Relaxed point defects in MgAl2SiC3 (P63mc)

Each is one defect in a periodic cell, named by the atoms that it adds and removes. Nearby atoms may have rearranged, and its site needn't be the most stable one. Unless it was free, the lattice is the bulk crystal's, which may come from another functional.

One Al vacancy (Al35C54Mg18Si18, charge -2, atomic moments summing to 0.6 μB), relaxed in r2SCAN:
125
Lattice="9.8442 0 0 4.9221 8.5253 0 0 0 16.5579" pbc="T T T"
Mg 3.261 0.013 0.119
Mg 6.588 0.014 0.122
Mg 1.644 2.845 0.139
Mg 4.922 2.844 0.112
Mg 8.203 2.848 0.139
Mg 3.283 5.682 0.111
Mg 6.566 5.685 0.107
Mg 9.845 5.659 0.119
Mg 4.926 8.52 0.14
C 3.279 1.895 1.637
C 6.56 1.897 1.636
C 4.919 4.734 1.607
C 8.197 4.732 1.64
C 11.487 4.732 1.638
C 6.558 7.573 1.639
C 9.842 7.576 1.616
C 13.127 7.572 1.637
C 9.841 1.893 1.668
Al 4.924 0.951 2.143
Al 8.204 6.63 2.143
Al 11.489 6.63 2.143
Al 1.647 0.945 2.152
Al 8.199 0.945 2.151
Al 3.293 3.795 2.155
Al 6.553 3.797 2.154
Al 9.846 3.797 2.153
Al 4.924 6.619 2.154
Al 9.843 1.894 3.948
Al 3.28 1.893 3.994
Al 6.564 1.893 3.991
Al 4.922 4.735 4.046
Al 8.205 4.734 3.993
Al 11.484 4.735 3.996
Al 6.562 7.579 3.993
Al 9.844 7.577 3.969
Al 13.125 7.579 3.991
C 4.925 0.946 4.244
C 8.209 6.634 4.245
C 11.485 6.635 4.244
C 1.638 0.952 4.271
C 8.21 0.951 4.269
C 3.283 3.79 4.265
C 6.567 3.789 4.266
C 9.847 3.785 4.272
C 4.924 6.634 4.266
Si 1.639 0.946 6.149
Si 4.916 0.94 6.113
Si 8.204 0.948 6.147
Si 3.258 3.776 6.144
Si 6.58 3.773 6.145
Si 4.917 6.648 6.144
Si 8.202 6.629 6.115
Si 11.48 6.626 6.114
Si 9.842 3.783 6.15
C 3.284 1.881 6.72
C 6.545 1.877 6.725
C 4.916 4.728 6.741
C 8.196 4.742 6.724
C 11.475 4.741 6.721
C 6.563 7.565 6.725
C 9.838 7.569 6.717
C 13.106 7.569 6.727
C 9.836 1.885 6.79
Mg 4.917 2.845 8.401
Mg 3.279 5.676 8.401
Mg 6.574 5.687 8.405
Mg 9.838 5.677 8.428
Mg 8.197 8.519 8.424
Mg 11.473 8.514 8.403
Mg 9.861 0.156 8.633
Mg 8.36 2.773 8.643
Mg 11.291 2.733 8.685
C 1.726 0.894 9.892
C 4.944 0.944 9.863
C 8.118 0.896 9.912
C 3.289 3.797 9.918
C 6.573 3.807 9.919
C 9.841 3.892 9.889
C 4.94 6.632 9.918
C 8.223 6.646 9.858
C 11.493 6.654 9.862
Al 3.315 1.89 10.425
Al 6.526 1.922 10.446
Al 4.925 4.738 10.431
Al 8.212 4.788 10.42
Al 11.489 4.773 10.42
Al 13.126 7.531 10.443
Al 6.608 7.555 10.423
Al 9.847 7.577 10.44
Al 1.514 1.023 11.979
Al 8.309 1.007 12.044
Al 9.847 3.636 11.967
Al 3.271 3.786 12.245
Al 4.919 0.959 12.34
Al 6.583 3.795 12.258
Al 4.936 6.646 12.26
Al 8.201 6.627 12.329
Al 11.493 6.621 12.337
C 3.238 1.878 12.517
C 6.592 1.883 12.525
C 4.922 4.735 12.537
C 8.244 4.711 12.52
C 11.447 4.705 12.516
C 6.563 7.622 12.521
C 9.846 7.578 12.53
C 13.13 7.608 12.525
C 9.839 1.89 12.677
Si 3.245 1.884 14.378
Si 6.603 1.885 14.387
Si 9.848 1.899 14.45
Si 4.925 4.739 14.391
Si 8.245 4.71 14.377
Si 11.457 4.711 14.376
Si 6.562 7.628 14.378
Si 9.849 7.582 14.4
Si 13.136 7.619 14.386
C 4.931 0.959 14.986
C 3.28 3.79 15.011
C 6.58 3.792 15.016
C 4.932 6.649 15.016
C 8.213 6.638 14.992
C 11.495 6.638 14.988
C 1.662 0.949 15.113
C 8.198 0.946 15.111
C 9.855 3.811 15.114

One Si vacancy (Al36C54Mg18Si17, charge -4), loosely relaxed in r2SCAN:
125
Lattice="9.8442 0 0 4.9221 8.5253 0 0 0 16.5579" pbc="T T T"
Mg 3.268 0.01 0.1
Mg 6.577 0.011 0.1
Mg 4.922 2.836 0.116
Mg 6.573 5.691 0.116
Mg 9.844 5.671 0.1
Mg 13.117 5.689 0.115
C 9.841 1.894 1.352
C 4.918 4.735 1.623
C 8.215 4.747 1.647
C 11.466 4.744 1.65
C 6.578 7.583 1.648
C 9.84 7.577 1.579
C 3.277 1.875 1.651
C 6.558 1.875 1.655
C 13.104 7.584 1.655
Al 4.922 0.921 2.125
Al 1.572 0.987 2.082
Al 8.271 0.988 2.079
Al 9.843 3.712 2.083
Al 3.253 3.775 2.071
Al 6.593 3.774 2.067
Al 8.228 6.647 2.126
Al 11.46 6.646 2.126
Al 4.923 6.668 2.066
Al 3.279 1.898 3.884
Al 6.56 1.897 3.88
Al 4.922 4.737 3.86
Al 8.2 4.735 3.884
Al 11.485 4.734 3.885
Al 6.559 7.576 3.884
Al 13.125 7.577 3.879
Al 9.843 7.578 4.023
C 1.65 0.944 4.217
C 8.194 0.944 4.219
C 4.923 0.953 4.238
C 3.287 3.794 4.226
C 6.562 3.793 4.226
C 9.845 3.801 4.217
C 4.923 6.631 4.226
C 8.203 6.632 4.239
C 11.489 6.631 4.239
Al 9.841 1.894 4.338
Si 1.679 0.918 6.098
Si 8.157 0.92 6.099
Si 4.917 0.975 6.104
Si 3.294 3.796 6.094
Si 6.542 3.796 6.094
Si 9.839 3.84 6.099
Si 4.918 6.612 6.095
Si 8.177 6.615 6.104
Si 11.504 6.614 6.105
C 9.834 1.888 6.554
C 3.286 1.895 6.713
C 6.538 1.897 6.715
C 4.912 4.731 6.735
C 8.18 4.739 6.71
C 11.489 4.739 6.713
C 6.555 7.554 6.711
C 9.836 7.574 6.721
C 13.115 7.552 6.716
Mg 3.251 0.013 8.422
Mg 6.59 0.017 8.422
Mg 1.645 2.846 8.408
Mg 8.197 2.845 8.411
Mg 9.839 5.655 8.421
Mg 14.764 8.523 8.411
Mg 4.925 2.813 8.55
Mg 6.587 5.702 8.552
Mg 13.101 5.705 8.55
C 1.638 0.953 9.639
C 8.207 0.953 9.643
C 9.845 3.789 9.638
C 4.924 0.966 10
C 3.263 3.782 9.999
C 6.582 3.782 9.991
C 8.193 6.628 9.979
C 11.498 6.628 9.996
C 4.923 6.656 9.991
Al 9.842 1.896 10.414
Al 9.841 7.578 10.439
Al 3.154 1.836 10.498
Al 6.685 1.836 10.5
Al 4.92 4.737 10.506
Al 8.313 4.657 10.498
Al 11.369 4.658 10.498
Al 6.547 7.716 10.498
Al 13.133 7.716 10.5
Al 4.92 0.959 12.216
Al 8.192 6.626 12.218
Al 11.491 6.626 12.217
C 9.839 1.892 12.319
Al 3.261 3.78 12.282
Al 6.579 3.78 12.284
Al 4.921 6.654 12.284
C 3.26 1.877 12.585
C 6.575 1.877 12.584
C 4.917 4.735 12.58
C 8.221 4.729 12.582
C 11.457 4.728 12.585
C 6.564 7.6 12.581
C 9.839 7.576 12.577
C 13.114 7.599 12.584
Al 1.512 1.025 12.917
Al 8.327 1.022 12.916
Al 9.843 3.641 12.914
Si 4.919 4.738 14.436
Si 9.84 7.579 14.427
Si 3.341 1.845 14.45
Si 6.507 1.853 14.452
Si 8.219 4.811 14.45
Si 11.469 4.818 14.451
Si 6.633 7.558 14.45
Si 13.059 7.553 14.452
C 1.857 0.828 15.033
C 8.005 0.835 15.042
C 9.847 4.046 15.03
C 4.926 0.973 15.08
C 3.293 3.798 15.071
C 6.559 3.799 15.065
C 4.927 6.632 15.064
C 8.193 6.627 15.069
C 11.503 6.627 15.078
Mg 9.849 0.189 16.367
Mg 8.361 2.76 16.372
Mg 11.351 2.768 16.397

One interstitial C atom (Al36C55Mg18Si18, charge +2), loosely relaxed in r2SCAN:
127
Lattice="9.8442 0 0 4.9221 8.5253 0 0 0 16.5579" pbc="T T T"
Mg 1.771 2.901 0.036
Mg 4.94 8.381 0.032
Mg 3.26 0.011 0.084
Mg 4.884 2.846 0.117
Mg 6.536 5.724 0.115
Mg 9.819 5.727 0.088
Mg 11.464 8.517 0.076
Mg 3.305 5.673 0.152
C 9.467 2.125 0.997
C 3.272 1.883 1.486
C 8.162 4.76 1.51
C 6.552 7.577 1.537
C 13.143 7.577 1.503
C 6.548 1.908 1.661
C 4.902 4.744 1.706
C 11.481 4.707 1.67
C 9.839 7.572 1.693
C 10.062 1.736 2.029
Al 11.535 6.644 2.143
Al 8.063 0.825 2.207
Al 4.88 0.981 2.155
Al 3.28 3.71 2.185
Al 6.582 3.819 2.164
Al 9.776 3.963 2.192
Al 8.158 6.62 2.169
Al 4.926 6.689 2.197
Al 1.932 0.79 2.34
Al 4.914 4.733 3.904
Al 11.505 4.729 3.943
Al 9.857 7.569 3.889
Al 6.558 1.912 3.981
C 8.216 0.948 4.243
Al 9.909 1.849 4.227
C 9.859 3.772 4.236
Al 8.192 4.724 4.221
C 1.718 0.904 4.34
C 4.957 0.926 4.28
C 3.291 3.797 4.291
C 6.547 3.795 4.277
C 4.926 6.61 4.29
C 8.239 6.62 4.28
C 11.479 6.615 4.268
Al 6.575 7.525 4.318
Al 13.125 7.553 4.26
Al 3.334 1.903 4.39
Si 4.986 0.897 6.147
Si 8.186 0.957 6.14
Si 6.531 3.772 6.136
Si 9.875 3.792 6.137
Si 11.45 6.604 6.134
Si 1.671 0.919 6.197
Si 3.286 3.842 6.158
Si 4.913 6.573 6.162
Si 8.265 6.622 6.154
C 3.308 1.886 6.687
C 6.571 1.877 6.746
C 9.853 1.876 6.66
C 8.213 4.711 6.677
C 6.571 7.536 6.695
C 13.112 7.563 6.668
C 4.912 4.724 6.794
C 11.474 4.725 6.764
C 9.856 7.556 6.791
Mg 6.551 0.002 8.445
Mg 8.176 2.847 8.436
Mg 6.536 5.687 8.45
Mg 9.813 0.014 8.451
Mg 4.912 2.851 8.452
Mg 11.454 2.871 8.463
Mg 9.852 5.688 8.452
Mg 13.102 5.686 8.477
Mg 8.222 8.518 8.454
C 8.191 0.958 9.805
C 1.614 0.966 9.868
C 4.906 0.962 9.905
C 3.262 3.8 9.901
C 6.551 3.799 9.9
C 9.828 3.796 9.865
C 4.903 6.648 9.894
C 8.186 6.644 9.888
C 11.477 6.643 9.911
Al 3.249 1.902 10.417
Al 6.574 1.886 10.424
Al 9.793 1.9 10.438
Al 4.902 4.745 10.423
Al 8.197 4.74 10.418
Al 11.454 4.736 10.437
Al 6.541 7.598 10.415
Al 9.827 7.584 10.42
Al 13.109 7.622 10.434
Al 4.895 0.958 12.205
Al 3.263 3.8 12.23
Al 6.542 3.801 12.214
Al 4.903 6.639 12.228
Al 8.183 6.65 12.224
Al 11.466 6.641 12.212
Al 1.615 0.963 12.258
Al 9.825 3.805 12.306
Al 8.18 0.954 12.421
C 3.255 1.904 12.517
C 6.526 1.907 12.5
C 9.821 1.907 12.515
C 4.9 4.744 12.517
C 8.173 4.754 12.502
C 11.47 4.75 12.512
C 6.537 7.59 12.509
C 9.824 7.588 12.506
C 13.103 7.573 12.513
Si 3.266 1.91 14.37
Si 6.5 1.894 14.352
Si 9.832 1.923 14.386
Si 4.903 4.752 14.375
Si 8.184 4.79 14.351
Si 11.461 4.768 14.37
Si 6.547 7.584 14.363
Si 9.828 7.595 14.361
Si 13.087 7.569 14.373
C 8.168 0.966 14.905
C 9.827 3.836 14.94
C 1.613 0.972 15
C 4.9 0.962 15
C 3.271 3.821 15.011
C 6.529 3.811 14.988
C 4.907 6.641 15
C 11.461 6.647 15.007
C 8.195 6.668 14.985
Mg 7.943 3.011 16.494

One interstitial C atom (Al36C55Mg18Si18, charge +4), loosely relaxed in r2SCAN:
127
Lattice="9.8442 0 0 4.9221 8.5253 0 0 0 16.5579" pbc="T T T"
Mg 4.84 2.966 0.022
Mg 3.262 5.65 0.046
Mg 4.867 8.4 0.025
Mg 11.532 8.391 0.019
Mg 3.295 0.054 0.09
Mg 6.565 5.736 0.09
Mg 9.86 5.709 0.073
C 13.117 7.415 1.402
C 11.454 4.656 1.543
C 8.212 4.8 1.461
C 3.292 1.89 1.614
C 6.944 1.906 1.594
C 9.609 1.876 1.642
C 8.293 2.052 1.566
C 4.948 4.658 1.688
C 6.511 7.59 1.665
C 9.915 7.6 1.676
Al 8.215 6.639 2.136
Al 1.639 0.95 2.17
Al 4.943 0.958 2.185
Al 3.245 3.779 2.172
Al 6.671 3.897 2.215
Al 9.789 3.94 2.232
Al 11.537 6.526 2.167
Al 4.874 6.583 2.157
Al 8.098 0.375 2.501
Al 4.925 4.683 3.941
Al 6.548 7.555 3.917
Al 9.874 7.564 3.914
Al 3.288 1.875 4.022
C 1.629 0.934 4.229
C 4.955 0.942 4.233
Al 11.491 4.687 4.208
C 8.205 0.833 4.349
Al 9.817 1.863 4.341
C 3.297 3.76 4.276
C 6.588 3.774 4.266
C 9.822 3.765 4.258
Al 8.204 4.774 4.32
C 4.955 6.568 4.289
C 11.476 6.587 4.287
C 8.217 6.67 4.256
Al 6.594 1.883 4.417
Al 13.143 7.428 4.577
Si 1.671 0.898 6.128
Si 4.891 0.901 6.139
Si 3.311 3.746 6.136
Si 8.205 6.688 6.135
Si 8.207 0.893 6.241
Si 6.537 3.816 6.166
Si 9.843 3.783 6.167
Si 5.028 6.543 6.168
Si 11.391 6.583 6.178
C 6.557 1.872 6.649
C 3.278 1.845 6.707
C 9.837 1.865 6.651
C 8.196 4.738 6.662
C 11.468 4.692 6.696
C 13.12 7.499 6.69
C 4.93 4.693 6.779
C 6.576 7.562 6.764
C 9.821 7.571 6.77
Mg 3.281 0.012 8.465
Mg 6.527 0 8.473
Mg 4.925 2.87 8.468
Mg 8.201 2.867 8.474
Mg 11.49 2.86 8.457
Mg 3.294 5.7 8.46
Mg 6.571 5.707 8.483
Mg 9.827 5.71 8.474
Mg 4.958 8.523 8.471
C 8.207 0.967 9.808
C 1.639 0.976 9.892
C 4.931 0.976 9.898
C 3.283 3.813 9.887
C 6.57 3.809 9.879
C 9.843 3.809 9.853
C 4.926 6.658 9.89
C 8.206 6.653 9.902
C 11.487 6.654 9.876
Al 3.28 1.917 10.415
Al 6.588 1.908 10.425
Al 9.821 1.913 10.423
Al 8.208 4.748 10.426
Al 4.923 4.757 10.423
Al 11.475 4.755 10.419
Al 6.56 7.603 10.425
Al 9.848 7.598 10.424
Al 13.122 7.616 10.419
Al 1.643 0.977 12.21
Al 4.923 0.976 12.2
Al 3.281 3.812 12.223
Al 6.561 3.811 12.242
Al 4.925 6.657 12.223
Al 8.203 6.674 12.199
Al 11.483 6.656 12.238
Al 8.204 0.968 12.344
Al 9.844 3.81 12.277
C 3.281 1.916 12.517
C 6.556 1.916 12.511
C 9.846 1.914 12.507
C 4.918 4.76 12.504
C 8.198 4.773 12.49
C 11.483 4.758 12.503
C 6.559 7.61 12.511
C 9.842 7.609 12.508
C 13.124 7.592 12.5
Si 8.199 4.845 14.314
Si 11.485 4.783 14.348
Si 13.13 7.59 14.348
Si 3.288 1.92 14.365
Si 6.544 1.91 14.367
Si 9.862 1.907 14.366
Si 4.926 4.782 14.351
Si 6.571 7.616 14.363
Si 9.838 7.616 14.359
C 1.642 0.995 15.03
C 4.937 0.989 15.034
C 8.213 0.979 14.96
C 3.291 3.834 15.006
C 6.555 3.843 14.975
C 9.853 3.833 14.959
C 4.938 6.657 14.991
C 8.211 6.694 14.992
C 11.483 6.66 14.979
Mg 8.19 3.17 16.3
Mg 1.722 2.953 16.552

One interstitial C atom (Al36C55Mg18Si18, charge -2), loosely relaxed in r2SCAN:
127
Lattice="9.8442 0 0 4.9221 8.5253 0 0 0 16.5579" pbc="T T T"
Mg 8.482 8.373 0.031
Mg 14.477 8.366 0.04
Mg 3.304 5.629 0.118
Mg 9.825 5.628 0.123
Mg 4.925 2.809 0.183
Mg 8.203 2.809 0.184
Mg 11.483 8.498 0.159
Mg 6.542 5.61 0.256
Al 1.633 0.761 1.413
C 3.278 1.846 1.647
C 6.556 1.848 1.637
C 11.481 4.698 1.557
C 9.853 7.527 1.621
C 13.103 7.528 1.628
C 9.831 1.845 1.667
C 4.906 4.665 1.68
C 8.212 4.666 1.676
C 6.557 7.395 1.807
Al 4.929 0.904 2.172
Al 8.189 0.905 2.177
Al 3.247 3.746 2.157
Al 6.563 3.728 2.204
Al 9.877 3.744 2.157
Al 4.887 6.566 2.196
Al 8.232 6.566 2.19
Al 11.483 6.568 2.164
Al 3.172 1.791 3.817
Al 9.945 1.789 3.814
Al 6.558 7.585 3.849
Al 4.905 4.682 3.994
Al 8.217 4.683 3.997
Al 6.559 1.847 4.062
Al 11.482 4.685 4.123
Al 9.83 7.547 4.054
Al 13.13 7.546 4.054
C 4.889 0.927 4.264
C 8.233 0.925 4.268
C 3.275 3.708 4.265
C 9.852 3.708 4.266
C 6.564 3.754 4.292
C 4.922 6.585 4.294
C 8.201 6.586 4.293
C 11.483 6.598 4.271
C 1.64 0.877 4.408
Si 4.889 0.943 6.133
Si 8.226 0.94 6.137
Si 3.294 3.717 6.128
Si 9.825 3.719 6.128
Si 4.939 6.599 6.14
Si 8.175 6.6 6.139
Si 11.478 6.609 6.145
Si 1.634 0.906 6.187
Si 6.559 3.766 6.16
C 6.552 1.857 6.733
C 11.476 4.695 6.726
C 3.293 1.874 6.828
C 9.813 1.877 6.833
C 4.907 4.698 6.766
C 8.2 4.698 6.768
C 6.553 7.512 6.833
C 13.116 7.55 6.756
C 9.833 7.553 6.753
Mg 0.032 0.041 8.436
Mg 3.257 0.038 8.429
Mg 6.56 0.029 8.423
Mg 1.64 2.839 8.404
Mg 4.891 2.86 8.45
Mg 3.299 5.696 8.404
Mg 9.815 5.7 8.406
Mg 8.244 2.866 8.46
Mg 6.568 5.783 8.468
C 1.648 1.002 9.765
C 4.919 0.991 9.943
C 8.221 0.99 9.945
C 3.291 3.846 9.931
C 6.57 3.829 9.905
C 9.84 3.844 9.936
C 8.181 6.698 9.936
C 11.49 6.685 9.918
C 4.96 6.699 9.973
Al 6.568 1.936 10.432
Al 4.947 4.792 10.443
Al 8.18 4.806 10.45
Al 11.483 4.787 10.401
Al 9.822 7.612 10.438
Al 13.143 7.617 10.435
Al 3.222 1.911 10.46
Al 9.911 1.906 10.466
Al 6.577 7.725 10.502
Al 4.923 1.003 12.221
Al 8.214 0.998 12.233
Al 3.292 3.867 12.184
Al 9.838 3.864 12.185
Al 11.488 6.686 12.226
Al 6.565 3.822 12.276
Al 4.955 6.693 12.292
Al 8.179 6.695 12.37
C 6.566 1.926 12.546
C 3.314 1.987 12.503
C 9.817 1.985 12.511
C 4.935 4.786 12.53
C 8.191 4.784 12.532
C 11.483 4.792 12.524
C 9.843 7.628 12.53
C 13.132 7.621 12.536
C 6.556 7.659 12.735
Al 1.648 1.053 12.777
Si 6.57 1.927 14.412
Si 3.331 2.113 14.377
Si 9.81 2.113 14.384
Si 4.909 4.778 14.402
Si 8.22 4.773 14.404
Si 11.49 4.824 14.377
Si 9.86 7.602 14.378
Si 13.128 7.595 14.381
Si 6.561 7.46 14.683
C 1.655 1.507 14.844
C 4.925 1.007 15.026
C 8.226 1.008 15.027
C 6.57 3.826 15.023
C 3.328 3.92 15.012
C 9.802 3.917 15.015
C 8.284 6.563 15.012
C 11.494 6.703 14.997
C 4.875 6.544 15.065
C 1.627 0.342 15.863
Mg 11.502 2.968 16.556

One interstitial C atom (Al36C55Mg18Si18, charge -4), loosely relaxed in r2SCAN:
127
Lattice="9.8442 0 0 4.9221 8.5253 0 0 0 16.5579" pbc="T T T"
Mg 9.861 5.643 0.031
Mg 4.911 2.832 0.132
Mg 8.21 2.832 0.133
Mg 3.281 5.637 0.057
Mg 11.49 8.513 0.123
Mg 6.538 5.612 0.199
Al 1.647 0.766 1.355
C 11.483 4.71 1.491
C 6.557 1.851 1.625
C 9.854 7.532 1.59
C 13.101 7.538 1.65
C 3.277 1.857 1.652
C 9.842 1.853 1.661
C 4.901 4.669 1.679
C 8.215 4.67 1.674
C 6.561 7.404 1.796
Al 4.925 0.907 2.144
Al 3.224 3.762 2.135
Al 9.901 3.762 2.131
Al 11.47 6.554 2.144
Al 8.195 0.927 2.152
Al 6.562 3.73 2.175
Al 4.896 6.57 2.162
Al 8.238 6.576 2.156
Al 3.171 1.796 3.789
Al 9.951 1.793 3.791
Al 6.557 7.592 3.83
Al 6.56 1.85 4.041
Al 4.905 4.687 3.954
Al 8.216 4.687 3.953
Al 13.13 7.553 3.97
Al 9.83 7.552 4.063
Al 11.483 4.689 4.234
C 4.889 0.934 4.252
C 8.235 0.929 4.263
C 3.28 3.712 4.26
C 9.849 3.712 4.257
C 6.563 3.759 4.277
C 4.917 6.59 4.278
C 8.2 6.588 4.282
C 11.488 6.607 4.258
C 1.643 0.884 4.405
Si 4.892 0.945 6.124
Si 8.224 0.939 6.135
Si 3.309 3.714 6.127
Si 9.806 3.712 6.124
Si 6.563 3.769 6.148
Si 4.932 6.605 6.125
Si 8.168 6.6 6.129
Si 11.487 6.635 6.139
Si 1.632 0.908 6.184
C 6.547 1.861 6.722
C 11.472 4.702 6.68
C 9.839 7.558 6.722
C 3.3 1.875 6.823
C 9.81 1.877 6.827
C 4.911 4.699 6.762
C 8.198 4.694 6.753
C 6.538 7.515 6.812
C 13.117 7.552 6.762
Mg 3.256 0.031 8.437
Mg 1.638 2.828 8.426
Mg 3.301 5.702 8.427
Mg 9.792 5.714 8.426
Mg 0.047 0.034 8.476
Mg 6.553 0.026 8.465
Mg 4.896 2.855 8.477
Mg 8.248 2.884 8.504
Mg 6.573 5.79 8.474
C 1.652 0.991 9.769
C 8.193 6.698 9.783
C 8.222 0.989 9.927
C 3.287 3.842 9.918
C 6.576 3.831 9.921
C 9.84 3.847 9.94
C 11.486 6.683 9.938
C 4.921 0.979 9.959
C 4.968 6.698 9.993
Al 11.484 4.778 10.429
Al 3.219 1.907 10.485
Al 6.576 1.928 10.46
Al 9.91 1.899 10.493
Al 4.941 4.783 10.461
Al 8.183 4.865 10.484
Al 9.777 7.581 10.477
Al 13.143 7.624 10.461
Al 6.638 7.696 10.543
Al 4.921 0.992 12.249
Al 9.827 3.86 12.229
Al 8.213 0.992 12.307
Al 6.566 3.817 12.286
Al 3.294 3.858 12.259
Al 4.957 6.688 12.288
Al 11.487 6.676 12.255
C 3.31 1.971 12.516
C 9.815 1.979 12.516
C 4.939 4.784 12.537
C 8.181 4.782 12.535
C 13.133 7.609 12.542
C 6.562 1.921 12.556
C 11.479 4.781 12.552
C 9.84 7.616 12.556
C 6.54 7.665 12.732
Al 1.638 1.054 12.835
Al 8.177 6.683 12.772
Si 6.561 1.915 14.429
Si 3.349 2.095 14.401
Si 9.763 2.1 14.401
Si 8.175 4.697 14.425
Si 4.93 4.76 14.416
Si 11.514 4.806 14.42
Si 9.962 7.638 14.415
Si 13.123 7.563 14.394
Si 6.511 7.416 14.698
C 1.64 1.518 14.851
C 4.926 1.021 15.02
C 8.232 1.007 15.017
C 6.557 3.808 15.045
C 3.363 3.909 15
C 9.757 3.901 15.013
C 8.243 6.535 14.952
C 11.526 6.714 14.999
C 4.857 6.542 15.076
C 1.64 0.338 15.849
Mg 11.496 3.017 16.483
Mg 8.511 8.361 16.506
Mg 14.467 8.379 16.556

One interstitial C atom (Al36C55Mg18Si18, charge +1, atomic moments summing to 0.5 μB), loosely relaxed in r2SCAN:
127
Lattice="9.8442 0 0 4.9221 8.5253 0 0 0 16.5579" pbc="T T T"
Mg 1.784 2.925 0.02
Mg 3.283 0.015 0.102
Mg 6.557 0.007 0.109
Mg 4.91 2.857 0.133
Mg 3.289 5.683 0.142
Mg 6.532 5.709 0.138
Mg 9.836 5.717 0.085
Mg 4.931 8.429 0.065
C 9.713 2.177 0.837
C 3.298 1.9 1.451
C 8.186 4.742 1.452
C 13.13 7.586 1.475
C 6.572 1.904 1.686
C 4.917 4.744 1.702
C 11.49 4.723 1.676
C 6.555 7.586 1.7
C 9.844 7.581 1.685
C 9.93 1.708 2.069
Al 8.119 0.837 2.241
Al 4.882 0.99 2.165
Al 3.287 3.714 2.181
Al 6.614 3.823 2.178
Al 9.785 3.901 2.162
Al 8.208 6.576 2.161
Al 4.865 6.674 2.188
Al 11.538 6.656 2.154
Al 1.885 0.923 2.298
Al 4.916 4.731 3.914
Al 11.49 4.717 3.929
Al 9.846 7.571 3.906
Al 6.551 1.902 3.971
Al 6.565 7.528 3.978
Al 9.864 1.809 4.122
C 9.855 3.742 4.237
C 1.693 0.89 4.336
C 4.94 0.929 4.287
C 8.17 0.928 4.317
C 3.287 3.792 4.286
C 6.547 3.787 4.281
Al 8.202 4.714 4.327
C 4.927 6.613 4.297
C 8.221 6.619 4.274
C 11.466 6.605 4.273
Al 13.113 7.546 4.335
Al 3.308 1.895 4.415
Si 9.881 3.747 6.136
Si 6.517 3.763 6.145
Si 11.438 6.59 6.14
Si 8.21 6.653 6.143
Si 1.635 0.883 6.183
Si 4.971 0.9 6.157
Si 8.171 0.953 6.172
Si 3.279 3.84 6.156
Si 4.951 6.588 6.167
C 8.204 4.709 6.646
C 3.29 1.88 6.69
C 9.841 1.857 6.715
C 13.107 7.543 6.691
C 6.548 1.883 6.786
C 4.913 4.721 6.791
C 11.47 4.716 6.756
C 6.565 7.541 6.796
C 9.837 7.555 6.786
Mg 6.551 0.001 8.44
Mg 4.924 2.846 8.443
Mg 8.191 2.842 8.424
Mg 11.447 2.858 8.439
Mg 9.84 5.677 8.422
Mg 8.199 8.508 8.443
Mg 9.829 0.032 8.465
Mg 6.547 5.696 8.461
Mg 13.096 5.692 8.474
C 9.823 3.8 9.747
C 8.195 0.963 9.825
C 1.613 0.971 9.906
C 4.907 0.959 9.902
C 3.257 3.801 9.908
C 6.555 3.802 9.917
C 4.902 6.648 9.906
C 8.187 6.636 9.905
C 11.477 6.639 9.917
Al 3.256 1.904 10.41
Al 6.575 1.885 10.421
Al 9.791 1.955 10.444
Al 4.899 4.747 10.417
Al 8.237 4.715 10.428
Al 11.412 4.712 10.433
Al 6.538 7.595 10.42
Al 9.827 7.582 10.408
Al 13.112 7.625 10.432
Al 1.617 0.965 12.217
Al 4.896 0.956 12.202
Al 3.266 3.801 12.207
Al 6.539 3.805 12.187
Al 4.906 6.638 12.223
Al 11.469 6.646 12.182
Al 8.181 6.651 12.196
Al 8.183 0.957 12.406
C 3.258 1.906 12.518
C 6.527 1.911 12.498
C 9.825 1.91 12.512
C 4.9 4.744 12.52
C 8.16 4.762 12.504
C 11.482 4.759 12.497
C 6.538 7.593 12.509
C 9.824 7.585 12.506
C 13.105 7.574 12.516
Al 9.825 3.82 12.562
Si 3.272 1.902 14.37
Si 6.509 1.905 14.35
Si 9.836 1.897 14.394
Si 4.901 4.753 14.377
Si 8.157 4.804 14.362
Si 11.491 4.797 14.358
Si 6.553 7.597 14.363
Si 9.827 7.6 14.361
Si 13.097 7.575 14.376
C 9.832 3.859 14.823
C 8.169 0.963 14.907
C 1.623 0.956 14.993
C 4.913 0.964 14.995
C 3.268 3.827 15.009
C 6.525 3.812 15.003
C 4.919 6.647 15.01
C 8.186 6.677 14.997
C 11.467 6.655 15.006
Mg 7.972 2.957 16.527
